Relaxed structures from a DFT study of an adlayer of atomic Cl on Rh(211)

They can include metastable forms and reference structures, such as a clean host or a free molecule. Learned potentials proposed many of the starting structures, and made any amorphous part.

A slab (Cl8Rh72), relaxed in rev-vdW-DF2 with the first 36 atoms held:
80
Lattice="10.4379 0 0 -2.0876 10.227 0 0 0 25" pbc="T T F"
Rh 9.394 0.852 6
Rh 7.307 2.557 6
Rh 5.219 4.261 6
Rh 3.131 5.966 6
Rh 1.044 7.67 6
Rh -1.044 9.375 6
Rh 3.479 0 6.778
Rh 1.392 1.704 6.778
Rh -0.696 3.409 6.778
Rh 7.654 5.114 6.778
Rh 5.567 6.818 6.778
Rh 3.479 8.523 6.778
Rh 5.915 0.852 7.556
Rh 3.827 2.557 7.556
Rh 1.74 4.261 7.556
Rh -0.348 5.966 7.556
Rh 8.002 7.67 7.556
Rh 5.915 9.375 7.556
Rh 0 0 8.334
Rh 8.35 1.704 8.334
Rh 6.263 3.409 8.334
Rh 4.175 5.114 8.334
Rh 2.088 6.818 8.334
Rh 0 8.523 8.334
Rh 2.436 0.852 9.112
Rh 0.348 2.557 9.112
Rh 8.698 4.261 9.112
Rh 6.611 5.966 9.112
Rh 4.523 7.67 9.112
Rh 2.436 9.375 9.112
Rh 6.959 0 9.89
Rh 4.871 1.704 9.89
Rh 2.783 3.409 9.89
Rh 0.696 5.114 9.89
Rh -1.392 6.818 9.89
Rh 6.959 8.523 9.89
Rh 9.373 0.84 10.65
Rh 5.211 4.238 10.65
Rh 3.12 5.955 10.629
Rh 1.038 7.663 10.639
Rh -1.052 9.362 10.629
Rh 7.294 2.542 10.697
Rh 1.382 1.692 11.388
Rh 9.732 3.385 11.446
Rh 7.633 5.099 11.446
Rh 5.557 6.806 11.388
Rh 3.467 8.5 11.437
Rh 1.372 10.211 11.437
Rh 5.913 0.85 12.181
Rh 3.821 2.562 12.206
Rh 1.736 4.271 12.19
Rh -0.331 5.986 12.193
Rh 8.012 7.669 12.19
Rh 5.921 9.37 12.206
Rh 4.156 5.101 12.959
Rh 2.087 6.804 12.978
Rh -0.014 8.519 12.978
Rh 8.341 10.206 12.959
Rh 8.376 1.726 13.072
Rh 6.278 3.438 13.072
Rh 2.414 0.81 13.687
Rh 0.354 2.538 13.703
Rh 8.74 4.312 13.722
Rh 6.592 5.968 13.703
Rh 4.486 7.641 13.687
Rh 2.409 9.343 13.712
Rh 4.804 1.621 14.491
Rh 2.851 3.442 14.478
Rh 0.721 5.178 14.493
Rh -1.334 6.856 14.493
Rh 6.977 8.595 14.478
Rh 4.802 10.145 14.491
Cl 8.499 1.361 15.451
Cl 5.895 3.487 15.45
Cl 1.54 1.695 15.739
Cl 5.528 6.962 15.739
Cl 9.22 4.9 16.047
Cl 2.449 5.137 16.105
Cl -1.719 8.54 16.105
Cl 2.908 9.954 16.052

A slab (Cl8Rh72), relaxed in rev-vdW-DF2 with the first 36 atoms held:
80
Lattice="10.4379 0 0 -2.0876 10.227 0 0 0 25" pbc="T T F"
Rh 9.394 0.852 6
Rh 7.307 2.557 6
Rh 5.219 4.261 6
Rh 3.131 5.966 6
Rh 1.044 7.67 6
Rh -1.044 9.375 6
Rh 3.479 0 6.778
Rh 1.392 1.704 6.778
Rh -0.696 3.409 6.778
Rh 7.654 5.114 6.778
Rh 5.567 6.818 6.778
Rh 3.479 8.523 6.778
Rh 5.915 0.852 7.556
Rh 3.827 2.557 7.556
Rh 1.74 4.261 7.556
Rh -0.348 5.966 7.556
Rh 8.002 7.67 7.556
Rh 5.915 9.375 7.556
Rh 0 0 8.334
Rh 8.35 1.704 8.334
Rh 6.263 3.409 8.334
Rh 4.175 5.114 8.334
Rh 2.088 6.818 8.334
Rh 0 8.523 8.334
Rh 2.436 0.852 9.112
Rh 0.348 2.557 9.112
Rh 8.698 4.261 9.112
Rh 6.611 5.966 9.112
Rh 4.523 7.67 9.112
Rh 2.436 9.375 9.112
Rh 6.959 0 9.89
Rh 4.871 1.704 9.89
Rh 2.783 3.409 9.89
Rh 0.696 5.114 9.89
Rh -1.392 6.818 9.89
Rh 6.959 8.523 9.89
Rh 9.383 0.84 10.641
Rh 7.301 2.549 10.643
Rh 5.209 4.248 10.64
Rh 3.12 5.954 10.641
Rh 1.038 7.662 10.644
Rh -1.053 9.361 10.64
Rh 1.383 1.694 11.401
Rh 9.736 3.388 11.445
Rh 7.635 5.101 11.447
Rh 5.558 6.808 11.401
Rh 3.473 8.501 11.445
Rh 1.373 10.215 11.446
Rh 5.923 0.862 12.186
Rh 3.82 2.571 12.216
Rh 1.756 4.258 12.217
Rh -0.34 5.976 12.186
Rh 7.995 7.685 12.216
Rh 5.931 9.371 12.217
Rh 8.342 1.692 12.993
Rh 6.252 3.399 12.992
Rh 4.174 5.111 12.978
Rh 2.08 6.804 12.993
Rh -0.01 8.513 12.992
Rh 8.348 10.224 12.979
Rh 2.407 0.822 13.706
Rh 0.325 2.52 13.704
Rh 8.678 4.238 13.697
Rh 6.582 5.936 13.706
Rh 4.5 7.635 13.705
Rh 2.415 9.351 13.697
Rh 6.91 0.044 14.47
Rh 4.924 1.672 14.465
Rh 0.647 5.156 14.47
Rh -1.339 6.785 14.466
Rh 2.917 3.568 14.599
Rh 7.09 8.681 14.599
Cl 1.38 1.687 15.704
Cl 5.558 6.8 15.704
Cl 9.043 4.62 15.993
Cl 2.779 9.728 15.992
Cl 8.498 0.225 16.133
Cl 2.238 5.341 16.13
Cl 4.766 3.233 16.152
Cl -1.496 8.35 16.151

A slab (Cl10Rh72), relaxed in rev-vdW-DF2 with the first 36 atoms held:
82
Lattice="10.4379 0 0 -2.0876 10.227 0 0 0 25" pbc="T T F"
Rh 9.394 0.852 6
Rh 7.307 2.557 6
Rh 5.219 4.261 6
Rh 3.131 5.966 6
Rh 1.044 7.67 6
Rh -1.044 9.375 6
Rh 3.479 0 6.778
Rh 1.392 1.704 6.778
Rh -0.696 3.409 6.778
Rh 7.654 5.114 6.778
Rh 5.567 6.818 6.778
Rh 3.479 8.523 6.778
Rh 5.915 0.852 7.556
Rh 3.827 2.557 7.556
Rh 1.74 4.261 7.556
Rh -0.348 5.966 7.556
Rh 8.002 7.67 7.556
Rh 5.915 9.375 7.556
Rh 0 0 8.334
Rh 8.35 1.704 8.334
Rh 6.263 3.409 8.334
Rh 4.175 5.114 8.334
Rh 2.088 6.818 8.334
Rh 0 8.523 8.334
Rh 2.436 0.852 9.112
Rh 0.348 2.557 9.112
Rh 8.698 4.261 9.112
Rh 6.611 5.966 9.112
Rh 4.523 7.67 9.112
Rh 2.436 9.375 9.112
Rh 6.959 0 9.89
Rh 4.871 1.704 9.89
Rh 2.783 3.409 9.89
Rh 0.696 5.114 9.89
Rh -1.392 6.818 9.89
Rh 6.959 8.523 9.89
Rh 9.392 0.843 10.643
Rh 7.296 2.54 10.629
Rh 3.129 5.957 10.643
Rh 1.034 7.653 10.629
Rh 5.188 4.25 10.666
Rh -1.075 9.364 10.666
Rh 1.395 1.671 11.421
Rh 9.721 3.406 11.423
Rh 7.644 5.106 11.397
Rh 5.57 6.784 11.421
Rh 3.459 8.519 11.423
Rh 1.381 10.219 11.397
Rh 5.909 0.868 12.223
Rh 3.829 2.556 12.235
Rh 1.743 4.241 12.214
Rh -0.353 5.981 12.223
Rh 8.004 7.669 12.235
Rh 5.919 9.354 12.214
Rh 8.326 1.716 12.947
Rh 2.063 6.829 12.947
Rh 6.266 3.409 12.959
Rh 4.185 5.089 13.045
Rh 0.004 8.523 12.959
Rh -2.078 10.202 13.045
Rh 2.465 0.836 13.715
Rh 0.346 2.568 13.668
Rh 8.672 4.224 13.69
Rh 6.641 5.949 13.715
Rh 4.521 7.681 13.668
Rh 2.409 9.338 13.691
Rh 0.679 5.048 14.479
Rh 4.854 10.161 14.479
Rh 5.007 1.811 14.56
Rh 2.702 3.393 14.577
Rh -1.255 6.924 14.56
Rh 6.877 8.507 14.577
Cl -0.179 0.902 15.258
Cl 3.996 6.016 15.258
Cl 7.624 4.991 15.703
Cl 1.361 10.105 15.703
Cl 7.033 1.835 15.841
Cl 0.77 6.949 15.841
Cl 4.211 3.079 16.393
Cl 1.101 3.741 16.403
Cl 8.386 8.193 16.393
Cl 5.276 8.854 16.403

A slab (Cl10Rh72), relaxed in rev-vdW-DF2 with the first 36 atoms held:
82
Lattice="10.4379 0 0 -2.0876 10.227 0 0 0 25" pbc="T T F"
Rh 9.394 0.852 6
Rh 7.307 2.557 6
Rh 5.219 4.261 6
Rh 3.131 5.966 6
Rh 1.044 7.67 6
Rh -1.044 9.375 6
Rh 3.479 0 6.778
Rh 1.392 1.704 6.778
Rh -0.696 3.409 6.778
Rh 7.654 5.114 6.778
Rh 5.567 6.818 6.778
Rh 3.479 8.523 6.778
Rh 5.915 0.852 7.556
Rh 3.827 2.557 7.556
Rh 1.74 4.261 7.556
Rh -0.348 5.966 7.556
Rh 8.002 7.67 7.556
Rh 5.915 9.375 7.556
Rh 0 0 8.334
Rh 8.35 1.704 8.334
Rh 6.263 3.409 8.334
Rh 4.175 5.114 8.334
Rh 2.088 6.818 8.334
Rh 0 8.523 8.334
Rh 2.436 0.852 9.112
Rh 0.348 2.557 9.112
Rh 8.698 4.261 9.112
Rh 6.611 5.966 9.112
Rh 4.523 7.67 9.112
Rh 2.436 9.375 9.112
Rh 6.959 0 9.89
Rh 4.871 1.704 9.89
Rh 2.783 3.409 9.89
Rh 0.696 5.114 9.89
Rh -1.392 6.818 9.89
Rh 6.959 8.523 9.89
Rh 9.376 0.833 10.645
Rh 5.214 4.232 10.649
Rh 3.118 5.951 10.631
Rh 1.033 7.661 10.646
Rh 7.306 2.54 10.669
Rh -1.048 9.351 10.665
Rh 3.447 -0.001 11.419
Rh 1.384 1.692 11.395
Rh -0.686 3.387 11.434
Rh 7.638 5.103 11.385
Rh 5.563 6.803 11.401
Rh 3.473 8.499 11.419
Rh 5.886 0.861 12.216
Rh 3.825 2.555 12.234
Rh 1.754 4.255 12.235
Rh -0.352 5.973 12.204
Rh 8.006 7.662 12.226
Rh 5.92 9.374 12.2
Rh 8.382 1.723 13.015
Rh 6.24 3.401 13.034
Rh 4.173 5.109 12.952
Rh 2.114 6.802 12.95
Rh -0.021 8.538 13.033
Rh 8.34 10.209 12.979
Rh 2.42 0.869 13.712
Rh 0.339 2.545 13.712
Rh 8.716 4.283 13.674
Rh 6.596 5.954 13.682
Rh 4.513 7.649 13.687
Rh 2.448 9.378 13.668
Rh 0.628 5.111 14.498
Rh 6.891 8.563 14.488
Rh 4.822 10.165 14.479
Rh 4.874 1.616 14.576
Rh 2.854 3.549 14.559
Rh 9.031 6.807 14.564
Cl 6.887 4.164 15.27
Cl 0.98 8.509 15.267
Cl 8.538 1.416 15.392
Cl 1.332 1.597 15.713
Cl 2.532 5.565 15.795
Cl 5.271 7.343 15.909
Cl 8.432 8.53 16.215
Cl 5.622 0.185 16.426
Cl 4.24 3.003 16.402
Cl -0.703 5.438 16.431

A slab (Cl10Rh72), relaxed in rev-vdW-DF2 with the first 36 atoms held:
82
Lattice="10.4379 0 0 -2.0876 10.227 0 0 0 25" pbc="T T F"
Rh 9.394 0.852 6
Rh 7.307 2.557 6
Rh 5.219 4.261 6
Rh 3.131 5.966 6
Rh 1.044 7.67 6
Rh -1.044 9.375 6
Rh 3.479 0 6.778
Rh 1.392 1.704 6.778
Rh -0.696 3.409 6.778
Rh 7.654 5.114 6.778
Rh 5.567 6.818 6.778
Rh 3.479 8.523 6.778
Rh 5.915 0.852 7.556
Rh 3.827 2.557 7.556
Rh 1.74 4.261 7.556
Rh -0.348 5.966 7.556
Rh 8.002 7.67 7.556
Rh 5.915 9.375 7.556
Rh 0 0 8.334
Rh 8.35 1.704 8.334
Rh 6.263 3.409 8.334
Rh 4.175 5.114 8.334
Rh 2.088 6.818 8.334
Rh 0 8.523 8.334
Rh 2.436 0.852 9.112
Rh 0.348 2.557 9.112
Rh 8.698 4.261 9.112
Rh 6.611 5.966 9.112
Rh 4.523 7.67 9.112
Rh 2.436 9.375 9.112
Rh 6.959 0 9.89
Rh 4.871 1.704 9.89
Rh 2.783 3.409 9.89
Rh 0.696 5.114 9.89
Rh -1.392 6.818 9.89
Rh 6.959 8.523 9.89
Rh 9.379 0.835 10.65
Rh 7.315 2.537 10.649
Rh 5.209 4.252 10.622
Rh 3.114 5.95 10.644
Rh 1.035 7.646 10.692
Rh -1.042 9.352 10.658
Rh 3.457 0.003 11.409
Rh 1.387 1.692 11.403
Rh 9.738 3.387 11.448
Rh 7.639 5.1 11.395
Rh 5.566 6.804 11.416
Rh 3.48 8.499 11.426
Rh 5.911 0.865 12.19
Rh 3.826 2.548 12.21
Rh 1.737 4.26 12.211
Rh -0.366 5.972 12.223
Rh 7.995 7.674 12.197
Rh 5.919 9.378 12.219
Rh 6.239 3.403 12.942
Rh 8.371 1.73 13.016
Rh 4.179 5.085 12.955
Rh 2.129 6.825 13.017
Rh 8.339 10.2 12.974
Rh -0.029 8.499 13.101
Rh 2.418 0.827 13.709
Rh 0.353 2.558 13.715
Rh 8.691 4.249 13.686
Rh 6.556 5.913 13.674
Rh 4.552 7.682 13.721
Rh 2.478 9.415 13.67
Rh 4.932 1.749 14.524
Rh 2.785 3.479 14.479
Rh 9.026 6.792 14.516
Rh 6.925 8.585 14.512
Rh 4.83 10.218 14.513
Rh 0.602 5.056 14.572
Cl 2.389 6.371 15.336
Cl 0.825 9.083 15.3
Cl 8.531 1.553 15.383
Cl 7.598 5.057 15.664
Cl 1.434 1.859 15.771
Cl 4.58 3.6 15.996
Cl 5.273 7.58 16.002
Cl 8.489 8.366 16.247
Cl 5.6 0.471 16.441
Cl 0.107 4.661 16.779

A slab (Cl10Rh72), relaxed in rev-vdW-DF2 with the first 36 atoms held:
82
Lattice="10.4379 0 0 -2.0876 10.227 0 0 0 25" pbc="T T F"
Rh 9.394 0.852 6
Rh 7.307 2.557 6
Rh 5.219 4.261 6
Rh 3.131 5.966 6
Rh 1.044 7.67 6
Rh -1.044 9.375 6
Rh 3.479 0 6.778
Rh 1.392 1.704 6.778
Rh -0.696 3.409 6.778
Rh 7.654 5.114 6.778
Rh 5.567 6.818 6.778
Rh 3.479 8.523 6.778
Rh 5.915 0.852 7.556
Rh 3.827 2.557 7.556
Rh 1.74 4.261 7.556
Rh -0.348 5.966 7.556
Rh 8.002 7.67 7.556
Rh 5.915 9.375 7.556
Rh 0 0 8.334
Rh 8.35 1.704 8.334
Rh 6.263 3.409 8.334
Rh 4.175 5.114 8.334
Rh 2.088 6.818 8.334
Rh 0 8.523 8.334
Rh 2.436 0.852 9.112
Rh 0.348 2.557 9.112
Rh 8.698 4.261 9.112
Rh 6.611 5.966 9.112
Rh 4.523 7.67 9.112
Rh 2.436 9.375 9.112
Rh 6.959 0 9.89
Rh 4.871 1.704 9.89
Rh 2.783 3.409 9.89
Rh 0.696 5.114 9.89
Rh -1.392 6.818 9.89
Rh 6.959 8.523 9.89
Rh 7.29 2.535 10.645
Rh 3.124 5.953 10.646
Rh 1.031 7.654 10.631
Rh -1.072 9.364 10.649
Rh 9.378 0.848 10.669
Rh 5.196 4.253 10.664
Rh 1.384 1.685 11.386
Rh 9.719 3.414 11.434
Rh 7.643 5.103 11.395
Rh 5.572 6.786 11.418
Rh 3.457 8.511 11.418
Rh 1.377 10.219 11.401
Rh 5.912 0.856 12.2
Rh 3.818 2.558 12.226
Rh 1.747 4.258 12.204
Rh -0.358 5.977 12.235
Rh 8 7.666 12.233
Rh 5.929 9.348 12.215
Rh 2.066 6.84 12.95
Rh 8.361 1.739 13.015
Rh 6.246 3.394 12.979
Rh 4.193 5.096 13.033
Rh -0.005 8.519 12.953
Rh 8.347 10.203 13.035
Rh 2.425 0.835 13.682
Rh 0.365 2.576 13.674
Rh 8.688 4.25 13.713
Rh 6.628 5.953 13.711
Rh 4.522 7.681 13.667
Rh 2.416 9.36 13.686
Rh 4.923 1.645 14.489
Rh 0.704 5.047 14.498
Rh 4.822 10.166 14.479
Rh 2.774 3.392 14.565
Rh -1.273 6.914 14.56
Rh 6.87 8.504 14.576
Cl 0.615 0.754 15.27
Cl 3.961 6.072 15.269
Cl 8.031 1.828 15.393
Cl 7.551 5.026 15.711
Cl 0.764 7.001 15.799
Cl 1.971 10.039 15.909
Cl 4.579 3.147 16.216
Cl 1.288 3.804 16.429
Cl 8.346 8.15 16.407
Cl 5.316 8.958 16.429

A slab (Cl12Rh72), relaxed in rev-vdW-DF2 with the first 36 atoms held:
84
Lattice="10.4379 0 0 -2.0876 10.227 0 0 0 25" pbc="T T F"
Rh 9.394 0.852 6
Rh 7.307 2.557 6
Rh 5.219 4.261 6
Rh 3.131 5.966 6
Rh 1.044 7.67 6
Rh -1.044 9.375 6
Rh 3.479 0 6.778
Rh 1.392 1.704 6.778
Rh -0.696 3.409 6.778
Rh 7.654 5.114 6.778
Rh 5.567 6.818 6.778
Rh 3.479 8.523 6.778
Rh 5.915 0.852 7.556
Rh 3.827 2.557 7.556
Rh 1.74 4.261 7.556
Rh -0.348 5.966 7.556
Rh 8.002 7.67 7.556
Rh 5.915 9.375 7.556
Rh 0 0 8.334
Rh 8.35 1.704 8.334
Rh 6.263 3.409 8.334
Rh 4.175 5.114 8.334
Rh 2.088 6.818 8.334
Rh 0 8.523 8.334
Rh 2.436 0.852 9.112
Rh 0.348 2.557 9.112
Rh 8.698 4.261 9.112
Rh 6.611 5.966 9.112
Rh 4.523 7.67 9.112
Rh 2.436 9.375 9.112
Rh 6.959 0 9.89
Rh 4.871 1.704 9.89
Rh 2.783 3.409 9.89
Rh 0.696 5.114 9.89
Rh -1.392 6.818 9.89
Rh 6.959 8.523 9.89
Rh 9.384 0.841 10.64
Rh 7.297 2.544 10.627
Rh 5.217 4.246 10.635
Rh 3.107 5.946 10.663
Rh 1.035 7.647 10.68
Rh -1.048 9.353 10.654
Rh 1.378 1.697 11.409
Rh 9.731 3.399 11.402
Rh 7.635 5.115 11.41
Rh 5.553 6.813 11.402
Rh 1.394 10.205 11.419
Rh 3.478 8.507 11.454
Rh 5.92 0.855 12.203
Rh 3.804 2.569 12.177
Rh 1.725 4.229 12.236
Rh -0.37 5.954 12.236
Rh 8.002 7.678 12.245
Rh 5.936 9.363 12.21
Rh 6.254 3.415 12.94
Rh 8.351 1.662 12.957
Rh 4.181 5.105 12.959
Rh 2.113 6.821 13.039
Rh -0.014 8.5 13.025
Rh 8.335 10.208 12.97
Rh 2.413 0.98 13.692
Rh 0.299 2.483 13.725
Rh 8.68 4.236 13.676
Rh 6.621 5.965 13.694
Rh 4.54 7.66 13.705
Rh 2.426 9.458 13.752
Rh 6.89 0.106 14.482
Rh 4.8 1.793 14.494
Rh 0.636 4.926 14.524
Rh 9.059 6.69 14.575
Rh 7.03 8.666 14.588
Cl 4.104 4.187 15.084
Cl 0.369 9.408 15.193
Cl 7.174 3.177 15.256
Cl 2.064 6.556 15.377
Rh 2.19 3.053 15.618
Cl 5.642 6.748 15.714
Cl 0.235 1.941 16.021
Cl 3.451 9.147 16.027
Cl 8.424 0.076 16.21
Cl -0.811 5.213 16.372
Cl 8.478 8.106 16.39
Cl 3.912 1.585 16.686
Cl 2.09 4.167 17.645

A slab (Cl12Rh72), relaxed in rev-vdW-DF2 with the first 36 atoms held:
84
Lattice="10.4379 0 0 -2.0876 10.227 0 0 0 25" pbc="T T F"
Rh 9.394 0.852 6
Rh 7.307 2.557 6
Rh 5.219 4.261 6
Rh 3.131 5.966 6
Rh 1.044 7.67 6
Rh -1.044 9.375 6
Rh 3.479 0 6.778
Rh 1.392 1.704 6.778
Rh -0.696 3.409 6.778
Rh 7.654 5.114 6.778
Rh 5.567 6.818 6.778
Rh 3.479 8.523 6.778
Rh 5.915 0.852 7.556
Rh 3.827 2.557 7.556
Rh 1.74 4.261 7.556
Rh -0.348 5.966 7.556
Rh 8.002 7.67 7.556
Rh 5.915 9.375 7.556
Rh 0 0 8.334
Rh 8.35 1.704 8.334
Rh 6.263 3.409 8.334
Rh 4.175 5.114 8.334
Rh 2.088 6.818 8.334
Rh 0 8.523 8.334
Rh 2.436 0.852 9.112
Rh 0.348 2.557 9.112
Rh 8.698 4.261 9.112
Rh 6.611 5.966 9.112
Rh 4.523 7.67 9.112
Rh 2.436 9.375 9.112
Rh 6.959 0 9.89
Rh 4.871 1.704 9.89
Rh 2.783 3.409 9.89
Rh 0.696 5.114 9.89
Rh -1.392 6.818 9.89
Rh 6.959 8.523 9.89
Rh 7.293 2.544 10.63
Rh 5.219 4.243 10.646
Rh -1.054 9.356 10.65
Rh 9.363 0.85 10.671
Rh 3.118 5.947 10.654
Rh 1.025 7.647 10.667
Rh 1.379 1.698 11.397
Rh 9.721 3.401 11.436
Rh 7.64 5.108 11.429
Rh 5.565 6.811 11.401
Rh 3.488 8.511 11.43
Rh 1.383 10.219 11.376
Rh 5.915 0.845 12.223
Rh 3.795 2.563 12.183
Rh 1.741 4.236 12.223
Rh -0.337 5.965 12.239
Rh 7.997 7.686 12.207
Rh 5.929 9.358 12.232
Rh 6.25 3.424 12.943
Rh 8.335 1.685 13.016
Rh 4.194 5.1 12.961
Rh 2.124 6.845 12.964
Rh 8.318 10.209 12.966
Rh -0.056 8.496 13.055
Rh 2.405 0.918 13.652
Rh 0.316 2.503 13.702
Rh 8.759 4.269 13.717
Rh 6.616 5.976 13.692
Rh 4.519 7.7 13.718
Rh 2.417 9.413 13.674
Rh 4.715 1.702 14.508
Rh -1.318 6.708 14.549
Rh 0.739 5.049 14.556
Rh 7.088 8.604 14.577
Rh 4.711 10.186 14.626
Cl 6.957 2.457 15.094
Cl 4.113 4.328 15.153
Cl 0.549 9.386 15.197
Cl 2.2 6.781 15.296
Rh 2.302 2.951 15.516
Cl 5.641 6.867 15.712
Cl 0.417 1.675 15.902
Cl 8.428 4.923 16.006
Cl 6.476 10.209 16.201
Cl 8.654 8.081 16.388
Cl 3.606 9.366 16.53
Cl 3.858 1.696 16.777
Cl 1.134 4.476 16.883

A slab (Cl12Rh72), relaxed in rev-vdW-DF2 with the first 36 atoms held:
84
Lattice="10.4379 0 0 -2.0876 10.227 0 0 0 25" pbc="T T F"
Rh 9.394 0.852 6
Rh 7.307 2.557 6
Rh 5.219 4.261 6
Rh 3.131 5.966 6
Rh 1.044 7.67 6
Rh -1.044 9.375 6
Rh 3.479 0 6.778
Rh 1.392 1.704 6.778
Rh -0.696 3.409 6.778
Rh 7.654 5.114 6.778
Rh 5.567 6.818 6.778
Rh 3.479 8.523 6.778
Rh 5.915 0.852 7.556
Rh 3.827 2.557 7.556
Rh 1.74 4.261 7.556
Rh -0.348 5.966 7.556
Rh 8.002 7.67 7.556
Rh 5.915 9.375 7.556
Rh 0 0 8.334
Rh 8.35 1.704 8.334
Rh 6.263 3.409 8.334
Rh 4.175 5.114 8.334
Rh 2.088 6.818 8.334
Rh 0 8.523 8.334
Rh 2.436 0.852 9.112
Rh 0.348 2.557 9.112
Rh 8.698 4.261 9.112
Rh 6.611 5.966 9.112
Rh 4.523 7.67 9.112
Rh 2.436 9.375 9.112
Rh 6.959 0 9.89
Rh 4.871 1.704 9.89
Rh 2.783 3.409 9.89
Rh 0.696 5.114 9.89
Rh -1.392 6.818 9.89
Rh 6.959 8.523 9.89
Rh 7.297 2.538 10.626
Rh 5.21 4.263 10.611
Rh 9.396 0.826 10.666
Rh 3.109 5.948 10.656
Rh 1.019 7.652 10.69
Rh -1.044 9.356 10.652
Rh 1.383 1.702 11.397
Rh 9.722 3.402 11.412
Rh 7.635 5.104 11.409
Rh 5.551 6.806 11.405
Rh 3.47 8.519 11.433
Rh 1.396 10.215 11.427
Rh 5.933 0.863 12.223
Rh 3.826 2.561 12.172
Rh 1.723 4.23 12.232
Rh 7.996 7.655 12.225
Rh 5.903 9.386 12.195
Rh -0.347 5.956 12.251
Rh 6.238 3.392 12.917
Rh 8.328 1.691 12.973
Rh 4.162 5.079 12.959
Rh 2.126 6.861 12.98
Rh 8.304 10.192 13.015
Rh 0.012 8.463 13.065
Rh 2.484 1.046 13.707
Rh 0.261 2.529 13.687
Rh 8.676 4.204 13.659
Rh 6.581 5.904 13.66
Rh 4.517 7.699 13.687
Rh 2.461 9.486 13.752
Rh 6.976 8.457 14.498
Rh 7.003 0.131 14.612
Rh 4.764 1.895 14.561
Rh 0.65 5.026 14.571
Rh 9.007 6.689 14.641
Cl -0.724 9.666 14.938
Cl 3.983 4.128 15.127
Cl 2.066 6.72 15.277
Rh 2.013 2.97 15.605
Cl 5.578 6.8 15.704
Cl 8.136 4.776 15.85
Cl -0.011 1.914 15.945
Cl 6.671 2.086 15.961
Cl 3.183 9.295 16.017
Cl 6.501 9.782 16.356
Cl 3.458 1.537 16.774
Cl -0.948 7.428 16.788
Cl 0.962 4.601 16.96

A slab (Cl12Rh72), relaxed in rev-vdW-DF2 with the first 36 atoms held:
84
Lattice="10.4379 0 0 -2.0876 10.227 0 0 0 25" pbc="T T F"
Rh 9.394 0.852 6
Rh 7.307 2.557 6
Rh 5.219 4.261 6
Rh 3.131 5.966 6
Rh 1.044 7.67 6
Rh -1.044 9.375 6
Rh 3.479 0 6.778
Rh 1.392 1.704 6.778
Rh -0.696 3.409 6.778
Rh 7.654 5.114 6.778
Rh 5.567 6.818 6.778
Rh 3.479 8.523 6.778
Rh 5.915 0.852 7.556
Rh 3.827 2.557 7.556
Rh 1.74 4.261 7.556
Rh -0.348 5.966 7.556
Rh 8.002 7.67 7.556
Rh 5.915 9.375 7.556
Rh 0 0 8.334
Rh 8.35 1.704 8.334
Rh 6.263 3.409 8.334
Rh 4.175 5.114 8.334
Rh 2.088 6.818 8.334
Rh 0 8.523 8.334
Rh 2.436 0.852 9.112
Rh 0.348 2.557 9.112
Rh 8.698 4.261 9.112
Rh 6.611 5.966 9.112
Rh 4.523 7.67 9.112
Rh 2.436 9.375 9.112
Rh 6.959 0 9.89
Rh 4.871 1.704 9.89
Rh 2.783 3.409 9.89
Rh 0.696 5.114 9.89
Rh -1.392 6.818 9.89
Rh 6.959 8.523 9.89
Rh 9.392 0.837 10.636
Rh 7.292 2.541 10.636
Rh 5.201 4.239 10.635
Rh 3.113 5.939 10.666
Rh 1.037 7.655 10.688
Rh -1.047 9.358 10.651
Rh 1.393 1.694 11.438
Rh 9.735 3.389 11.395
Rh 7.629 5.116 11.389
Rh 5.548 6.809 11.423
Rh 3.474 8.502 11.441
Rh 1.383 10.214 11.445
Rh 5.94 0.855 12.205
Rh 3.824 2.546 12.187
Rh -0.337 5.953 12.187
Rh 8.001 7.674 12.213
Rh 5.905 9.385 12.203
Rh 1.73 4.233 12.259
Rh 8.332 1.656 12.968
Rh 6.249 3.377 12.968
Rh 4.165 5.073 12.985
Rh 2.12 6.831 13.037
Rh 0.033 8.572 13.025
Rh 8.336 10.207 12.978
Rh 8.724 4.242 13.623
Rh 0.253 2.507 13.7
Rh 6.623 5.926 13.698
Rh 4.527 7.675 13.706
Rh 2.468 9.447 13.72
Rh 2.415 0.959 13.761
Rh 4.814 1.835 14.505
Rh 0.58 5.003 14.537
Rh 9.008 6.767 14.515
Rh 7.028 8.513 14.469
Rh 7.031 0.131 14.631
Cl 4.013 4.033 15.126
Cl 7.15 4.169 15.305
Cl 2.173 6.442 15.355
Cl -0.394 8.668 15.366
Rh 1.945 3.146 15.665
Cl 5.661 6.899 15.787
Cl 3.251 9.031 15.907
Cl -0.117 2.213 16.007
Cl 3.058 1.065 16.152
Cl 6.664 9.892 16.278
Cl 6.338 1.667 16.356
Cl -0.738 5.631 16.475
Cl 2.13 4.076 17.759
